Relaxed structures from a DFT study of gaseous SiPhCl2; name: dichloro(phenyl)silicon

They can include metastable forms and fragments. An ion may have rearranged or come apart. Learned potentials proposed many of the starting structures.

The neutral form of SiPhCl2 (6 C, 2 Cl, 5 H and 1 Si atoms, doublet), relaxed in ωB97X-D3(BJ):
14
pbc="F F F"
Si -2.517 -0.082 0.804
C 0.261 -0.624 1.015
C 1.575 -0.672 0.551
C 1.886 -0.178 -0.719
C 0.881 0.362 -1.525
C -0.434 0.411 -1.062
C -0.756 -0.074 0.217
H 0.026 -1.006 2.013
H 2.362 -1.093 1.183
H 2.917 -0.214 -1.082
H 1.124 0.75 -2.518
H -1.215 0.842 -1.695
Cl -3.535 1.494 -0.031
Cl -2.574 0.085 2.85

The cation of SiPhCl2 (6 C, 2 Cl, 5 H and 1 Si atoms, charge +1, singlet), relaxed in ωB97X-D3(BJ):
14
pbc="F F F"
Si -2.161 -0.413 1.233
C 0.596 -0.339 1.021
C 1.781 -0.11 0.335
C 1.741 0.332 -0.994
C 0.523 0.551 -1.65
C -0.672 0.326 -0.978
C -0.639 -0.122 0.365
H 0.625 -0.685 2.058
H 2.741 -0.274 0.83
H 2.678 0.51 -1.529
H 0.511 0.895 -2.686
H -1.624 0.495 -1.488
Cl -3.91 -0.131 0.386
Cl -2.191 -1.035 3.095

The anion of SiPhCl2 (6 C, 2 Cl, 5 H and 1 Si atoms, charge -1, singlet), relaxed in ωB97X-D3(BJ):
14
pbc="F F F"
Si -2.717 0.327 0.536
C 0.193 -0.053 1.011
C 1.518 -0.213 0.603
C 1.836 -0.231 -0.762
C 0.819 -0.087 -1.706
C -0.507 0.073 -1.28
C -0.849 0.094 0.079
H -0.05 -0.04 2.078
H 2.312 -0.326 1.349
H 2.876 -0.357 -1.085
H 1.056 -0.1 -2.775
H -1.304 0.185 -2.026
Cl -2.394 2.003 1.931
Cl -2.788 -1.275 2.048

The neutral form of SiPhCl (6 C, 1 Cl, 5 H and 1 Si atoms, singlet), relaxed in ωB97X-D3(BJ):
13
pbc="F F F"
Si 0.675 2.801 -0.537
C 0.257 0.354 1.058
C -0.093 -0.991 1.151
C -0.461 -1.699 0
C -0.477 -1.065 -1.243
C -0.126 0.285 -1.329
C 0.245 1.015 -0.185
H 0.544 0.906 1.958
H -0.081 -1.496 2.12
H -0.737 -2.755 0.076
H -0.761 -1.62 -2.141
H -0.139 0.783 -2.307
Cl 1.152 3.483 1.379

The cation of SiPhCl (6 C, 1 Cl, 5 H and 1 Si atoms, charge +1, doublet), relaxed in ωB97X-D3(BJ):
13
pbc="F F F"
Si 1.047 -0.04 -2.609
C 0.235 -1.342 -0.303
C -0.275 -1.385 0.988
C -0.636 -0.195 1.631
C -0.491 1.049 1
C 0.019 1.116 -0.289
C 0.383 -0.088 -0.941
H 0.517 -2.268 -0.813
H -0.395 -2.344 1.498
H -1.038 -0.235 2.648
H -0.776 1.966 1.521
H 0.136 2.083 -0.785
Cl 1.273 1.685 -3.546

The anion of SiPhCl (6 C, 1 Cl, 5 H and 1 Si atoms, charge -1, doublet), relaxed in ωB97X-D3(BJ):
13
pbc="F F F"
Si 0.678 2.847 -0.565
C 0.253 0.367 1.03
C -0.093 -0.981 1.14
C -0.461 -1.723 0.01
C -0.476 -1.083 -1.239
C -0.131 0.262 -1.342
C 0.246 1.04 -0.216
H 0.539 0.926 1.925
H -0.076 -1.464 2.125
H -0.732 -2.781 0.1
H -0.762 -1.644 -2.137
H -0.151 0.743 -2.329
Cl 1.167 3.491 1.498
